Relaxed crystal structures

AgCuHgSnSe4 (I-4), relaxed in r2SCAN+rVV10:
{"group": "I-4", "cell": {"a": 5.817, "c": 12.252}, "sites": [["Ag", "2a", 0, 0, 0], ["Cu", "2c", 0, 0.5, 0.25], ["Hg", "2b", 0, 0, 0.5], ["Sn", "2d", 0, 0.5, 0.75], ["Se", "8g", 0.2334, 0.2587, 0.1349]]}

CuRhSnS4 (Imma), relaxed in r2SCAN+rVV10:
{"group": "Imma", "cell": {"a": 7.148, "b": 7.179, "c": 10.067}, "sites": [["Cu", "4e", 0, 0.25, 0.631], ["Rh", "4c", 0.25, 0.25, 0.25], ["Sn", "4a", 0, 0, 0], ["S", "8h", 0, 0.0259, 0.2501], ["S", "8i", 0.248, 0.25, 0.4868]]}

CuRhSnS4 (P4122), relaxed in r2SCAN+rVV10:
{"group": "P4_122", "cell": {"a": 7.146, "c": 10.109}, "sites": [["Rh", "4a", 0, 0.2435, 0], ["Sn", "4b", 0.5, 0.242, 0], ["Cu", "4c", 0.2422, 0.2422, 0.375], ["S", "8d", 0.9912, 0.2329, 0.2354], ["S", "8d", 0.5169, 0.2342, 0.254]]}

CuScSnS3 (Pnma), relaxed in r2SCAN+rVV10:
{"group": "Pnma", "cell": {"a": 9.703, "b": 3.765, "c": 12.649}, "sites": [["Cu", "4c", 0.761, 0.75, 0.7811], ["Sc", "4c", 0.0171, 0.25, 0.7419], ["Sn", "4c", 0.2206, 0.75, 0.9963], ["S", "4c", 0.9566, 0.75, 0.8831], ["S", "4c", 0.5743, 0.75, 0.8879], ["S", "4c", 0.7625, 0.25, 0.673]]}

Cu3SnS4 (I-42m), relaxed in r2SCAN+rVV10:
{"group": "I-42m", "cell": {"a": 5.318, "c": 10.722}, "sites": [["Sn", "2a", 0, 0, 0], ["Cu", "2b", 0, 0, 0.5], ["Cu", "4d", 0, 0.5, 0.25], ["S", "8i", 0.2638, 0.2638, 0.1317]]}
